Relaxed point defects in GaAl3P4 (Pmn21)

Each is one defect in a periodic cell, named by the atoms that it adds and removes. Nearby atoms may have rearranged, and its site needn't be the most stable one. Unless it was free, the lattice is the bulk crystal's, which may come from another functional.

One interstitial P atom (Al24Ga8P33, charge -2, atomic moments summing to 0.5 μB), loosely relaxed in r2SCAN:
65
Lattice="7.7246 6.685 -6.3515 7.7246 -6.685 -6.3515 -7.7246 6.685 -6.3515" pbc="T T T"
P 7.724 5.618 -16.675
Al 5.755 4.553 -15.877
Al 9.696 4.557 -15.878
P 3.839 1.147 -13.476
P 11.605 1.145 -13.48
P 7.723 1.151 -13.48
P 1.911 4.438 -13.481
P 5.777 4.487 -13.498
P 9.67 4.486 -13.498
P 1.949 11.157 -13.499
P 3.803 7.779 -13.445
Al 5.785 2.245 -12.704
Al 9.662 2.244 -12.704
Al 3.824 5.556 -12.664
Ga 7.724 5.597 -12.713
Al 1.91 8.942 -12.673
Ga -0.004 5.592 -12.614
Al 1.863 2.227 -12.548
P -0.02 3.105 -10.885
P 11.497 -1.152 -10.336
P 3.953 -1.145 -10.336
P 7.724 -1.136 -10.315
P 9.568 2.249 -10.332
P 5.89 2.252 -10.333
P 3.794 5.535 -10.293
P 7.725 5.545 -10.33
P 0.003 5.884 -10.255
P -1.972 9.024 -10.302
P 1.976 9.028 -10.303
P -2.256 2.042 -10.21
P 2.254 2.046 -10.204
Al 0.004 1.196 -9.596
Al -1.785 4.365 -9.615
Al 1.783 4.361 -9.609
Al 5.819 -2.297 -9.51
Al 9.627 -2.3 -9.508
Ga 4.137 1.028 -9.454
Al 7.726 1.104 -9.511
Al 5.767 4.463 -9.524
Al 9.684 4.462 -9.524
Ga -3.84 7.78 -9.501
Ga 3.84 7.779 -9.505
Al 0.004 8.044 -9.493
Ga 11.315 1.017 -9.448
P 7.721 -5.599 -7.173
P -0.002 1.13 -7.194
P -1.91 4.442 -7.205
P 1.907 4.441 -7.2
P 5.807 -2.246 -7.133
P 3.921 1.096 -7.096
P 7.724 1.143 -7.144
P 5.773 4.472 -7.147
Al -1.94 2.221 -6.388
Al 1.938 2.219 -6.388
Al -3.819 5.59 -6.376
Ga -0.002 5.566 -6.363
Al 3.816 5.59 -6.376
Ga 7.723 5.576 -6.351
Al 3.897 -1.126 -6.314
Al 5.813 2.256 -6.321
Al 5.85 -4.458 -6.204
P -1.926 2.173 -3.995
P 1.926 2.171 -3.995
P 3.93 -1.148 -3.943
Al 0 1.067 -3.184

One interstitial Ga atom (Al24Ga9P32, charge +3), loosely relaxed in r2SCAN:
65
Lattice="7.7246 6.685 -6.3515 7.7246 -6.685 -6.3515 -7.7246 6.685 -6.3515" pbc="T T T"
P 7.729 5.55 -16.648
Al 5.782 4.452 -15.878
Al 9.655 4.446 -15.839
P 7.791 1.066 -13.504
P 11.588 1.101 -13.481
P 1.924 4.463 -13.479
P 5.804 4.464 -13.481
P 9.657 4.459 -13.477
P 3.863 7.866 -13.512
P 1.935 11.175 -13.483
P 3.862 1.174 -13.438
Al 1.801 2.198 -12.787
Al 5.922 2.199 -12.787
Al 3.865 5.665 -12.791
Al 9.666 2.24 -12.689
Ga -0.017 5.586 -12.678
Ga 7.744 5.586 -12.678
Al 1.926 8.949 -12.707
Ga 0 12.23 -12.662
Ga 3.86 3.257 -11.337
P 3.863 -1.149 -10.302
P 7.721 -1.135 -10.297
P 11.587 -1.106 -10.301
P -1.933 2.242 -10.322
P 1.949 2.238 -10.3
P 5.775 2.237 -10.3
P 9.657 2.243 -10.323
P 3.862 5.461 -10.346
P -0.022 5.575 -10.314
P 7.746 5.575 -10.313
P -1.923 8.911 -10.294
P 1.925 8.903 -10.333
Al 5.796 -2.238 -9.486
Al 9.668 -2.233 -9.526
Al -0.087 1.056 -9.496
Al 7.813 1.056 -9.496
Ga 11.586 1.12 -9.532
Al -1.94 4.466 -9.498
Al 9.666 4.466 -9.499
Ga -3.862 7.826 -9.517
Al 0 7.79 -9.522
Ga 3.863 7.946 -9.469
Ga 3.863 0.989 -9.383
Al 1.844 4.491 -9.431
Al 5.881 4.49 -9.432
P 7.657 -5.621 -7.154
P 5.793 -2.227 -7.125
P 0.004 1.125 -7.14
P 3.863 1.107 -7.064
P 7.721 1.125 -7.139
P 1.932 4.448 -7.096
P 5.794 4.449 -7.096
P -1.934 4.489 -7.131
Al -1.925 2.263 -6.355
Al 5.785 -4.446 -6.336
Al 3.863 -1.128 -6.299
Al 1.926 2.223 -6.315
Al 5.8 2.224 -6.315
Ga 0.002 5.545 -6.311
Al -3.862 5.587 -6.316
Al 3.863 5.564 -6.319
P -1.925 2.219 -3.981
P 3.863 -1.102 -3.922
P 1.925 2.227 -3.943
Al 0.001 1.105 -3.172

One interstitial Ga atom (Al24Ga9P32, charge +1), loosely relaxed in r2SCAN:
65
Lattice="7.7246 6.685 -6.3515 7.7246 -6.685 -6.3515 -7.7246 6.685 -6.3515" pbc="T T T"
P 7.734 5.567 -16.675
Al 9.64 4.419 -15.899
Al 5.788 4.465 -15.899
P 3.863 1.112 -13.513
P 7.723 1.123 -13.522
P 11.586 1.15 -13.524
P 1.936 4.469 -13.522
P 5.79 4.469 -13.523
P 9.652 4.453 -13.535
P 3.863 7.818 -13.52
P 1.931 11.137 -13.535
Al 1.932 2.238 -12.743
Al 5.793 2.238 -12.742
Al 9.647 2.236 -12.721
Al 3.864 5.595 -12.738
Ga 7.732 5.576 -12.743
Al 1.935 8.918 -12.722
Ga 0.058 12.288 -12.687
P 3.863 -1.231 -10.392
P -1.932 2.223 -10.351
P 1.932 2.219 -10.354
P 5.794 2.219 -10.353
P 9.657 2.224 -10.351
P -0.056 5.589 -10.374
P 3.864 5.599 -10.353
P 7.781 5.589 -10.374
P 1.915 8.892 -10.35
P 7.716 -1.118 -10.325
P 11.587 -1.104 -10.34
P -1.938 8.92 -10.332
Ga 3.862 0.951 -9.635
Al -1.945 4.443 -9.554
Al 9.671 4.444 -9.553
Al 1.857 4.513 -9.612
Al 5.869 4.513 -9.611
Al 5.811 -2.267 -9.548
Al 9.661 -2.219 -9.547
Al -0.006 1.111 -9.55
Al 7.732 1.111 -9.549
Ga 11.587 1.12 -9.539
Al -0.011 7.798 -9.544
Ga 3.862 7.821 -9.544
Ga 3.863 3.321 -8.373
P 7.727 -5.561 -7.171
P 5.799 -2.233 -7.183
P -0.014 1.113 -7.18
P 3.861 1.087 -7.162
P 7.741 1.113 -7.179
P -1.93 4.451 -7.185
P 1.897 4.486 -7.178
P 5.828 4.483 -7.178
Al 5.803 -4.45 -6.37
Al 3.863 -1.174 -6.353
Ga 7.719 -1.109 -6.392
Al -1.933 2.232 -6.371
Al -3.861 5.552 -6.412
Al 3.863 5.634 -6.351
Al 1.879 2.217 -6.338
Al 5.846 2.215 -6.338
Ga -0.059 5.603 -6.336
P 3.862 -1.119 -3.99
P -1.915 2.206 -3.999
P 1.939 2.235 -3.98
Al 0.012 1.113 -3.193
Ga 3.863 1.106 -3.186

One interstitial Ga atom (Al24Ga9P32, charge +2, atomic moments summing to 0.6 μB), loosely relaxed in r2SCAN:
65
Lattice="7.7246 6.685 -6.3515 7.7246 -6.685 -6.3515 -7.7246 6.685 -6.3515" pbc="T T T"
P 7.727 5.559 -16.646
Al 5.784 4.454 -15.869
Ga 3.863 7.81 -15.875
Al 9.652 4.443 -15.847
P 3.863 1.127 -13.466
P 7.785 1.074 -13.504
P 11.587 1.113 -13.47
P 1.925 4.463 -13.475
P 5.801 4.463 -13.475
P 9.659 4.457 -13.48
P 3.863 7.872 -13.504
P 1.926 11.162 -13.481
Al 1.832 2.182 -12.772
Al 5.893 2.183 -12.772
Al 3.863 5.674 -12.761
Al 9.665 2.239 -12.684
Ga -0.017 5.578 -12.679
Ga 7.743 5.578 -12.679
Al 1.921 8.942 -12.692
Ga -0.003 12.238 -12.664
Ga 3.862 3.32 -11.389
P 3.863 -1.153 -10.307
P 7.723 -1.127 -10.295
P 11.587 -1.104 -10.298
P -1.932 2.237 -10.316
P 1.935 2.227 -10.308
P 5.79 2.227 -10.308
P 9.657 2.238 -10.316
P -0.022 5.571 -10.311
P 3.863 5.555 -10.309
P 7.747 5.572 -10.311
P -1.927 8.909 -10.295
P 1.927 8.908 -10.323
Al 5.798 -2.242 -9.496
Al 9.666 -2.232 -9.518
Al -0.066 1.075 -9.487
Al 7.792 1.075 -9.488
Al -1.941 4.46 -9.5
Al 9.667 4.46 -9.5
Ga -3.862 7.802 -9.517
Al 0.005 7.791 -9.523
Ga 3.863 7.889 -9.473
Ga 3.862 1.007 -9.42
Al 1.863 4.493 -9.445
Al 5.863 4.493 -9.445
P 7.664 -5.611 -7.152
P 5.792 -2.228 -7.129
P 0 1.119 -7.128
P 3.863 1.107 -7.084
P 7.725 1.119 -7.129
P 1.934 4.447 -7.1
P 5.791 4.447 -7.101
P -1.926 4.478 -7.13
Al 5.785 -4.446 -6.333
Al 3.863 -1.127 -6.313
Al 1.928 2.221 -6.317
Al 5.799 2.221 -6.317
Al -1.92 2.258 -6.341
Al -3.862 5.568 -6.327
Ga 0.004 5.553 -6.313
Al 3.863 5.572 -6.32
P -1.926 2.223 -3.972
P 3.863 -1.111 -3.939
P 1.928 2.224 -3.944
Al -0.004 1.106 -3.171

One interstitial Al atom (Al25Ga8P32, charge +3), loosely relaxed in r2SCAN:
65
Lattice="7.7246 6.685 -6.3515 7.7246 -6.685 -6.3515 -7.7246 6.685 -6.3515" pbc="T T T"
P 7.711 5.565 -16.655
Al 9.64 4.45 -15.862
Al 5.758 4.461 -15.885
P 7.799 1.063 -13.531
P 11.574 1.106 -13.507
P 5.752 4.449 -13.462
P 1.948 4.451 -13.462
P 9.637 4.468 -13.498
P 3.848 7.913 -13.547
P 1.917 11.192 -13.501
P 3.847 1.19 -13.441
Al 1.763 2.164 -12.799
Al 5.933 2.164 -12.801
Al 3.848 5.743 -12.799
Al 9.663 2.252 -12.71
Ga 7.723 5.588 -12.687
Al 1.9 8.968 -12.724
Ga -0.026 12.231 -12.675
Al 3.85 3.331 -11.529
P 1.972 2.259 -10.357
P 5.725 2.258 -10.355
P 3.847 5.49 -10.367
P 1.912 8.913 -10.354
P 3.848 -1.139 -10.316
P 7.71 -1.12 -10.305
P 11.572 -1.095 -10.32
P -1.942 2.257 -10.343
P 9.64 2.257 -10.344
P -0.03 5.578 -10.328
P 7.727 5.579 -10.328
P -1.936 8.922 -10.31
Ga 11.572 1.137 -9.567
Al 5.781 -2.235 -9.511
Al 9.663 -2.225 -9.534
Al -0.075 1.09 -9.527
Al 7.773 1.09 -9.527
Al -1.956 4.479 -9.518
Al 1.848 4.495 -9.464
Al 5.849 4.496 -9.465
Al 9.654 4.479 -9.518
Al -0.007 7.796 -9.55
Ga 3.849 7.913 -9.508
Ga 3.849 1.014 -9.434
P 7.622 -5.622 -7.181
P -0.014 1.126 -7.164
P 7.711 1.124 -7.163
P 5.783 -2.216 -7.148
P 3.851 1.116 -7.104
P 1.922 4.443 -7.123
P 5.775 4.445 -7.125
P -1.944 4.506 -7.15
Al 5.76 -4.433 -6.358
Al -1.928 2.282 -6.371
Al 3.848 -1.112 -6.325
Ga 7.698 -1.1 -6.335
Al 1.914 2.22 -6.336
Al 5.786 2.223 -6.335
Ga -0.001 5.544 -6.325
Al -3.875 5.591 -6.326
Al 3.848 5.569 -6.344
P -1.939 2.228 -4.001
P 1.911 2.236 -3.959
P 3.848 -1.085 -3.944
Al -0.018 1.113 -3.199
Ga 3.85 1.15 -3.177

One interstitial Al atom (Al25Ga8P32, charge +1), loosely relaxed in r2SCAN:
65
Lattice="7.7246 6.685 -6.3515 7.7246 -6.685 -6.3515 -7.7246 6.685 -6.3515" pbc="T T T"
P 7.732 5.568 -16.674
Al 9.633 4.414 -15.9
Al 5.787 4.469 -15.894
P 3.862 1.109 -13.508
P 7.726 1.127 -13.518
P 11.588 1.154 -13.527
P 1.937 4.465 -13.517
P 5.789 4.466 -13.517
P 9.649 4.458 -13.536
P 3.862 7.815 -13.519
P 1.931 11.135 -13.539
Al 1.931 2.234 -12.734
Al 5.792 2.234 -12.733
Al 9.649 2.241 -12.721
Al 3.863 5.593 -12.73
Ga 7.729 5.577 -12.738
Al 1.934 8.918 -12.724
Ga 0.052 12.284 -12.692
P 3.863 -1.248 -10.394
P -1.932 2.226 -10.351
P 9.657 2.225 -10.351
P -0.058 5.591 -10.368
P 7.785 5.59 -10.369
P 1.913 8.889 -10.352
P 7.718 -1.117 -10.324
P 11.587 -1.102 -10.344
P 1.945 2.225 -10.337
P 5.78 2.226 -10.336
P 3.863 5.595 -10.341
P -1.939 8.925 -10.33
Ga 3.862 0.936 -9.654
Al -0.004 1.112 -9.552
Al 7.729 1.112 -9.552
Al -1.95 4.445 -9.555
Al 9.677 4.445 -9.555
Al 1.864 4.516 -9.621
Al 5.863 4.517 -9.622
Al 5.817 -2.271 -9.548
Al 9.663 -2.216 -9.543
Ga 11.587 1.122 -9.54
Al -0.012 7.801 -9.541
Ga 3.863 7.825 -9.548
Al 3.864 3.295 -8.339
P 7.723 -5.558 -7.168
P 5.801 -2.225 -7.184
P -0.015 1.113 -7.181
P 3.864 1.115 -7.177
P 7.74 1.111 -7.181
P -1.929 4.45 -7.188
P 1.925 4.467 -7.204
P 5.8 4.469 -7.204
Al 5.802 -4.442 -6.37
Al 3.862 -1.17 -6.361
Ga 7.722 -1.109 -6.386
Al -1.935 2.233 -6.374
Al -3.861 5.546 -6.414
Al 3.862 5.637 -6.357
Al 1.872 2.215 -6.333
Al 5.855 2.216 -6.334
Ga -0.049 5.598 -6.342
P 3.863 -1.112 -3.996
P -1.912 2.206 -4.002
P 1.939 2.239 -3.978
Al 0.012 1.116 -3.19
Ga 3.863 1.11 -3.184

One interstitial Al atom (Al25Ga8P32, charge +2, atomic moments summing to 0.4 μB), loosely relaxed in r2SCAN:
65
Lattice="7.7246 6.685 -6.3515 7.7246 -6.685 -6.3515 -7.7246 6.685 -6.3515" pbc="T T T"
P 7.712 5.569 -16.661
Al 5.767 4.464 -15.879
Al 9.639 4.45 -15.869
P 7.787 1.075 -13.529
P 11.572 1.12 -13.495
P 3.849 1.151 -13.464
P 1.93 4.462 -13.474
P 5.768 4.462 -13.473
P 9.644 4.468 -13.502
P 3.848 7.9 -13.537
P 1.91 11.178 -13.5
Al 1.797 2.175 -12.796
Al 5.902 2.175 -12.797
Al 3.848 5.716 -12.785
Al 9.658 2.251 -12.706
Ga 7.725 5.584 -12.699
Al 1.903 8.957 -12.715
Ga -0.024 12.242 -12.681
Al 3.85 3.338 -11.48
P 1.94 2.245 -10.351
P 5.758 2.247 -10.351
P 3.848 -1.141 -10.326
P 7.709 -1.116 -10.311
P 11.572 -1.094 -10.316
P -1.943 2.251 -10.339
P 9.638 2.252 -10.338
P 3.848 5.544 -10.349
P -0.034 5.58 -10.333
P 7.732 5.582 -10.333
P -1.942 8.921 -10.313
P 1.912 8.917 -10.347
Ga 11.571 1.141 -9.555
Al 5.782 -2.236 -9.519
Al 9.654 -2.221 -9.528
Ga 3.849 1.024 -9.452
Al -0.065 1.095 -9.516
Al 7.762 1.094 -9.515
Al -1.956 4.472 -9.521
Al 1.854 4.499 -9.475
Al 5.844 4.501 -9.475
Al 9.653 4.473 -9.52
Al -0.008 7.8 -9.548
Ga 3.847 7.88 -9.504
P 7.635 -5.609 -7.178
P 5.779 -2.218 -7.153
P -0.015 1.126 -7.152
P 7.712 1.126 -7.152
P -1.937 4.492 -7.151
P 3.849 1.115 -7.113
P 1.924 4.45 -7.127
P 5.774 4.45 -7.128
Al 5.763 -4.434 -6.355
Al -1.93 2.273 -6.364
Al 3.85 -1.116 -6.336
Ga 7.698 -1.101 -6.347
Al 1.914 2.226 -6.338
Al 5.784 2.226 -6.338
Al -3.875 5.579 -6.344
Ga -0.004 5.555 -6.331
Al 3.849 5.58 -6.342
P 3.848 -1.097 -3.959
P -1.941 2.23 -3.996
P 1.916 2.236 -3.961
Al -0.019 1.116 -3.197
Ga 3.849 1.13 -3.175

P in place of one Al atom (Al59Ga20P81, charge +2), relaxed in r2SCAN:
160
Lattice="-15.4492 0 0 -7.7246 -6.685 12.7031 -7.7246 13.37 6.3515" pbc="T T T"
P -13.518 2.227 2.246
P -15.446 -1.135 2.391
P -11.59 -1.134 2.383
P -7.724 -1.123 2.378
P -3.861 -1.118 2.371
P -17.399 2.235 2.378
P -9.64 2.236 2.38
P -5.79 2.227 2.372
Al -15.493 1.09 3.137
Ga -11.539 1.086 3.141
Al -13.516 4.508 3.137
Al -7.705 1.098 3.179
Ga -3.879 1.098 3.187
Al -17.398 4.464 3.19
Al -9.642 4.466 3.191
Al -5.791 4.457 3.178
P -5.794 -2.229 5.549
P -15.431 1.132 5.511
P -11.604 1.135 5.514
P -13.519 4.46 5.511
P -19.308 7.807 5.55
P -15.452 7.818 5.548
P -7.727 7.802 5.546
P -21.243 11.125 5.539
P -17.398 11.186 5.547
P -13.517 11.154 5.549
P -9.63 11.184 5.546
P -17.376 -2.223 5.558
P -13.52 -2.234 5.556
P -9.655 -2.224 5.559
P -19.311 1.117 5.558
P -7.723 1.112 5.553
P -17.382 4.463 5.554
P -9.649 4.463 5.554
P -5.794 4.467 5.551
P -11.582 7.82 5.551
Al -19.315 -1.115 6.347
Ga -15.443 -1.103 6.337
Al -11.593 -1.104 6.33
Al -17.377 2.231 6.338
Al -13.519 2.244 6.343
Al -9.655 2.231 6.337
Al -5.794 2.237 6.345
Ga -15.454 5.583 6.342
Al -11.58 5.582 6.336
Al -17.39 8.931 6.347
Al -9.642 8.928 6.348
Ga -7.72 -1.116 6.352
Al -19.314 5.58 6.354
Ga -7.721 5.577 6.361
Al -21.244 8.888 6.355
Al -13.518 8.923 6.35
Al -19.351 12.228 6.378
Ga -7.682 12.224 6.389
Ga -15.447 12.255 6.362
Al -11.584 12.259 6.352
P -17.387 -4.461 8.741
P -13.516 -4.463 8.73
P -9.653 -4.463 8.741
P -5.795 -4.462 8.682
P -19.322 -1.12 8.74
P -15.449 -1.112 8.714
P -11.589 -1.108 8.709
P -7.719 -1.124 8.742
P -21.241 2.227 8.72
P -17.382 2.22 8.718
P -13.516 2.23 8.715
P -9.659 2.219 8.717
P -19.314 5.573 8.729
P -15.448 5.561 8.718
P -11.589 5.565 8.714
P -7.725 5.567 8.733
P -21.242 8.901 8.729
P -17.385 8.913 8.722
P -13.517 8.912 8.727
P -9.657 8.912 8.722
Al -21.243 -2.26 9.481
Al -17.376 -2.221 9.505
Al -13.517 -2.227 9.508
Al -9.664 -2.224 9.503
Ga -19.316 1.117 9.519
Al -15.447 1.114 9.515
Ga -11.588 1.115 9.521
Al -7.72 1.113 9.511
Al -21.242 4.456 9.521
Al -17.383 4.455 9.515
Al -13.517 4.46 9.52
Al -9.657 4.454 9.515
Al -23.179 7.793 9.528
Ga -19.307 7.795 9.535
Al -15.451 7.791 9.508
Ga -11.585 7.792 9.515
Al -21.241 11.116 9.543
Al -17.364 11.127 9.534
Al -13.515 11.139 9.521
Al -9.673 11.128 9.534
P -15.475 -5.576 11.9
P -11.561 -5.57 11.902
P -19.406 -5.51 11.936
P -7.622 -5.51 11.942
P -21.244 -2.348 11.942
P -17.358 -2.217 11.885
P -13.519 -2.228 11.887
P -9.671 -2.217 11.886
P -23.153 1.077 11.894
P -19.33 1.078 11.899
P -15.446 1.11 11.892
P -11.59 1.116 11.895
P -25.096 4.44 11.899
P -21.244 4.443 11.897
P -17.385 4.439 11.898
P -13.519 4.457 11.902
P -23.176 7.795 11.907
P -19.309 7.798 11.912
P -15.461 7.787 11.89
P -11.576 7.791 11.896
Al -13.52 8.899 12.642
P -21.237 -4.458 12.688
Al -13.519 -4.45 12.698
Al -17.362 -4.406 12.726
Al -9.671 -4.406 12.726
Ga -23.227 -1.127 12.737
Al -19.261 -1.132 12.728
Ga -15.426 -1.102 12.711
Al -11.607 -1.1 12.703
Al -25.101 2.208 12.697
Al -21.242 2.221 12.701
Al -17.382 2.207 12.697
Al -13.519 2.229 12.696
Ga -23.17 5.564 12.697
Al -19.315 5.564 12.691
Ga -15.454 5.563 12.699
Al -11.582 5.563 12.693
Al -25.104 8.91 12.697
Al -21.244 8.901 12.702
Al -17.379 8.909 12.698
P -23.191 -1.11 15.09
P -19.296 -1.105 15.083
P -15.446 -1.118 15.082
P -11.59 -1.112 15.077
P -25.109 2.233 15.075
P -21.241 2.229 15.074
P -17.38 2.232 15.075
P -13.517 2.222 15.074
P -27.039 5.574 15.089
P -23.173 5.563 15.074
P -19.313 5.567 15.07
P -15.45 5.573 15.093
Ga -27.062 7.81 15.826
Al -15.427 7.808 15.832
Ga -27.035 1.115 15.88
Al -23.176 1.136 15.879
Ga -19.309 1.137 15.885
Al -15.449 1.113 15.874
Al -13.52 4.447 15.859
Al -25.1 4.463 15.87
Al -21.242 4.46 15.873
Al -17.386 4.463 15.868
Al -23.171 7.786 15.87
Ga -19.313 7.787 15.875

P in place of one Ga atom (Al60Ga19P81, charge +2), relaxed in r2SCAN:
160
Lattice="-15.4492 0 0 -7.7246 -6.685 12.7031 -7.7246 13.37 6.3515" pbc="T T T"
P -15.45 -1.127 2.38
P -11.588 -1.112 2.37
P -7.725 -1.117 2.379
P -3.862 -1.112 2.37
P -17.382 2.209 2.382
P -13.518 2.207 2.382
P -9.659 2.223 2.37
P -5.791 2.223 2.371
Al -17.426 4.432 3.137
Al -13.473 4.43 3.136
Al -15.45 1.089 3.186
Ga -11.569 1.099 3.19
Al -7.725 1.11 3.167
Ga -3.88 1.099 3.19
Al -9.64 4.442 3.178
Al -5.81 4.442 3.179
P -9.666 -2.238 5.539
P -5.783 -2.239 5.54
P -7.724 1.11 5.547
P -17.363 4.475 5.51
P -13.537 4.475 5.51
P -15.449 7.8 5.51
P -7.725 7.808 5.547
P -21.241 11.149 5.546
P -9.658 11.149 5.546
P -17.382 11.162 5.548
P -13.517 11.162 5.546
P -17.38 -2.231 5.554
P -13.518 -2.23 5.554
P -19.311 1.121 5.563
P -15.449 1.106 5.551
P -11.589 1.122 5.563
P -9.652 4.458 5.552
P -5.797 4.458 5.553
P -19.314 7.806 5.556
P -11.584 7.806 5.556
Al -19.31 -1.115 6.345
Al -11.588 -1.114 6.345
Ga -7.725 -1.127 6.293
Al -17.373 2.235 6.328
Al -13.526 2.236 6.329
Al -9.65 2.226 6.344
Al -5.799 2.226 6.346
Al -19.311 5.576 6.336
Al -11.588 5.575 6.335
Al -17.384 8.923 6.335
Al -13.514 8.923 6.335
Al -19.321 12.276 6.347
Al -11.578 12.276 6.346
Ga -15.449 -1.123 6.355
Ga -15.45 5.587 6.351
Ga -7.725 5.583 6.351
Al -21.246 8.919 6.351
Al -9.653 8.919 6.35
Ga -7.725 12.232 6.361
Ga -15.449 12.267 6.356
P -17.382 -4.461 8.715
P -13.519 -4.462 8.716
P -9.657 -4.453 8.734
P -5.796 -4.454 8.735
P -19.317 -1.117 8.74
P -15.45 -1.122 8.732
P -11.584 -1.117 8.739
P -7.725 -1.124 8.685
P -21.249 2.222 8.738
P -17.381 2.233 8.708
P -13.518 2.233 8.709
P -9.651 2.221 8.736
P -19.313 5.565 8.716
P -15.451 5.569 8.719
P -11.588 5.564 8.716
P -7.726 5.566 8.723
P -21.244 8.913 8.726
P -17.382 8.907 8.713
P -13.519 8.906 8.713
P -9.658 8.913 8.725
Al -21.263 -2.218 9.475
Al -17.379 -2.239 9.516
Al -13.52 -2.239 9.517
Al -9.636 -2.217 9.475
Ga -19.305 1.119 9.506
Al -15.449 1.113 9.505
Ga -11.593 1.119 9.507
Al -7.725 1.08 9.473
Al -21.247 4.46 9.514
Al -17.382 4.46 9.514
Al -13.518 4.459 9.514
Al -9.653 4.46 9.513
Al -23.175 7.796 9.516
Ga -19.314 7.797 9.518
Al -15.45 7.801 9.517
Ga -11.586 7.796 9.518
Al -21.236 11.139 9.527
Al -17.383 11.137 9.509
Al -13.515 11.136 9.509
Al -9.661 11.139 9.527
P -15.449 -5.56 11.898
P -7.726 -5.591 11.889
P -19.333 -5.527 11.898
P -11.565 -5.527 11.898
P -21.344 -2.167 11.939
P -17.401 -2.23 11.898
P -13.499 -2.231 11.898
P -9.553 -2.165 11.938
P -23.174 0.994 11.936
P -19.294 1.128 11.886
P -15.448 1.116 11.885
P -11.602 1.127 11.887
P -25.084 4.424 11.895
P -21.264 4.423 11.896
P -17.376 4.456 11.89
P -13.524 4.456 11.891
P -23.174 7.785 11.893
P -19.318 7.785 11.899
P -15.449 7.797 11.898
P -11.582 7.785 11.899
Al -21.284 -4.492 12.729
Al -17.38 -4.458 12.702
Al -13.518 -4.458 12.703
Al -9.615 -4.489 12.728
P -23.173 -1.111 12.689
Al -19.289 -1.061 12.726
Ga -15.45 -1.101 12.705
Al -11.611 -1.063 12.725
Al -25.153 2.215 12.727
Al -21.194 2.213 12.728
Al -17.36 2.239 12.701
Al -13.537 2.239 12.702
Ga -23.174 5.569 12.708
Al -19.313 5.555 12.695
Ga -15.45 5.574 12.699
Al -11.586 5.555 12.695
Al -25.101 8.904 12.688
Al -21.247 8.904 12.688
Al -17.384 8.902 12.692
Al -13.516 8.902 12.693
P -23.174 -1.117 14.948
P -19.296 -1.107 15.082
P -15.45 -1.118 15.079
P -11.605 -1.107 15.081
P -25.125 2.235 15.083
P -21.225 2.234 15.084
P -17.38 2.228 15.075
P -13.52 2.228 15.076
P -27.039 5.576 15.074
P -23.176 5.568 15.077
P -19.31 5.576 15.074
P -15.451 5.562 15.075
Al -23.175 1.165 15.839
Ga -27.053 1.119 15.899
Ga -19.295 1.12 15.898
Al -15.45 1.112 15.877
Al -25.109 4.479 15.879
Al -21.24 4.479 15.878
Al -17.382 4.459 15.873
Al -13.517 4.46 15.873
Ga -27.031 7.803 15.872
Al -23.174 7.799 15.871
Ga -19.317 7.803 15.871
Al -15.45 7.786 15.858
